Relaxed structures: Cmcm Nb2B3(010) on P63/mmc InGaO3(10-10)

4 cells of Nb2B3(010) on 1 of InGaO3(10-10), with [100] along [1-210]; the film is strained by +0.6% and −3.7% in the plane and +0.9% along its normal. The learned potential PET-MAD placed the film on the substrate, for up to three pairs of terminations. DFT then relaxed up to 6 Å on each side of the interface, with the rest of the substrate held and the rest of the film rigid, and the same atoms of each slab alone.

The slab of P63/mmc InGaO3(10-10) alone (14 Ga, 14 In and 42 O atoms), relaxed in r2SCAN+rVV10:
70
Lattice="3.3215 0 0 0 12.0271 0 0 0 33.6" pbc="T T F"
O 1.665 1.183 7.127
O 1.665 4.82 7.119
Ga 1.663 3.003 7.47
In 0.003 0.187 8.165
In 0.003 5.812 8.163
O 3.321 9.025 8.258
O 0.002 3.008 8.357
O 1.663 6.902 8.989
Ga 1.66 9.018 9.012
O 1.664 11.135 8.996
O 0.002 1.067 10.167
Ga 0 3.006 10.245
O 0.001 4.945 10.167
In 1.662 6.059 11.036
O 1.66 9.018 10.982
In 1.662 11.98 11.038
O 1.661 3.007 11.101
O 0.001 7.069 11.998
Ga 0 9.019 11.965
O 0.001 10.968 11.999
O 1.661 1.052 12.965
Ga 1.661 3.007 12.965
O 1.661 4.962 12.965
In 0 0 13.924
O 0 3.007 13.924
In 0 6.014 13.924
O 0 9.02 13.924
O 1.661 7.065 14.883
Ga 1.661 9.02 14.883
O 1.661 10.976 14.883
O 0 1.052 15.842
Ga 0 3.007 15.842
O 0 4.962 15.842
In 1.661 0 16.801
O 1.661 3.007 16.801
In 1.661 6.014 16.801
O 1.661 9.02 16.801
O 0 7.065 17.759
Ga 0 9.02 17.759
O 0 10.976 17.759
O 1.661 1.052 18.718
Ga 1.661 3.007 18.718
O 1.661 4.962 18.718
In 0 0 19.677
O 0 3.007 19.677
In 0 6.014 19.677
O 0 9.02 19.677
O 1.661 7.065 20.636
Ga 1.661 9.02 20.636
O 1.661 10.976 20.636
O 0 1.064 21.603
Ga 0 3.007 21.639
O 0 4.95 21.603
O 1.661 9.021 22.505
In 1.661 0.048 22.561
O 1.661 3.006 22.623
In 1.661 5.966 22.562
O 0 7.081 23.439
Ga 0 9.021 23.359
O 0 10.961 23.438
O 1.661 0.9 24.606
Ga 1.661 3.008 24.595
O 1.661 5.114 24.606
O 0 9.021 25.248
O 0 3.007 25.346
In 0 6.205 25.43
In 0 11.837 25.43
Ga 1.661 9.021 26.131
O 1.661 7.201 26.465
O 1.661 10.84 26.465

The strained slab of Cmcm Nb2B3(010) alone (48 B and 32 Nb atoms), relaxed in r2SCAN+rVV10:
80
Lattice="3.3215 0 0 0 12.0271 0 0 0 30.72" pbc="T T F"
Nb 3.321 1.5 6.518
Nb 3.321 4.507 6.518
Nb 3.321 7.513 6.518
Nb 3.321 10.52 6.518
B 1.66 3.003 7.24
B 1.66 6.01 7.24
B 1.66 9.017 7.24
B 1.66 12.024 7.24
B 1.66 1.5 8.142
B 1.66 4.507 8.142
B 1.66 7.513 8.142
B 1.66 10.52 8.142
Nb 3.321 3.003 9.1
Nb 3.321 6.01 9.1
Nb 3.321 9.017 9.1
Nb 3.321 12.024 9.1
B 1.66 1.5 10.004
B 1.66 4.507 10.004
B 1.66 7.513 10.004
B 1.66 10.52 10.004
B 1.66 3.003 10.897
B 1.66 6.01 10.897
B 1.66 9.017 10.897
B 1.66 12.024 10.897
Nb 0 1.5 11.8
Nb 0 4.507 11.8
Nb 0 7.514 11.8
Nb 0 10.521 11.8
B 1.659 3.003 12.727
B 1.659 6.01 12.727
B 1.659 9.016 12.727
B 1.659 12.023 12.727
B 1.658 1.499 13.687
B 1.658 4.506 13.687
B 1.658 7.513 13.687
B 1.658 10.52 13.687
Nb 3.319 3.003 14.422
Nb 3.319 6.01 14.422
Nb 3.319 9.016 14.422
Nb 3.319 12.023 14.422
Nb 1.657 1.5 16.3
Nb 1.657 4.506 16.3
Nb 1.657 7.513 16.3
Nb 1.657 10.52 16.3
B 3.318 3.002 17.035
B 3.318 6.009 17.035
B 3.318 9.016 17.035
B 3.318 12.022 17.035
B 3.32 1.499 17.994
B 3.32 4.506 17.994
B 3.32 7.513 17.994
B 3.32 10.52 17.994
Nb 1.66 3.003 18.92
Nb 1.66 6.01 18.92
Nb 1.66 9.017 18.92
Nb 1.66 12.024 18.92
B 3.32 1.498 19.794
B 3.32 4.504 19.794
B 3.32 7.511 19.794
B 3.32 10.518 19.794
B 3.32 3.002 20.699
B 3.32 6.009 20.699
B 3.32 9.015 20.699
B 3.32 12.022 20.699
Nb 1.66 1.499 21.581
Nb 1.66 4.506 21.581
Nb 1.66 7.513 21.581
Nb 1.66 10.52 21.581
B 0 3.002 22.511
B 0 6.009 22.511
B 0 9.016 22.511
B 0 12.022 22.511
B 3.319 1.496 23.451
B 3.319 4.503 23.451
B 3.319 7.51 23.451
B 3.319 10.517 23.451
Nb 1.659 3.001 24.162
Nb 1.659 6.008 24.162
Nb 1.659 9.014 24.162
Nb 1.659 12.021 24.162
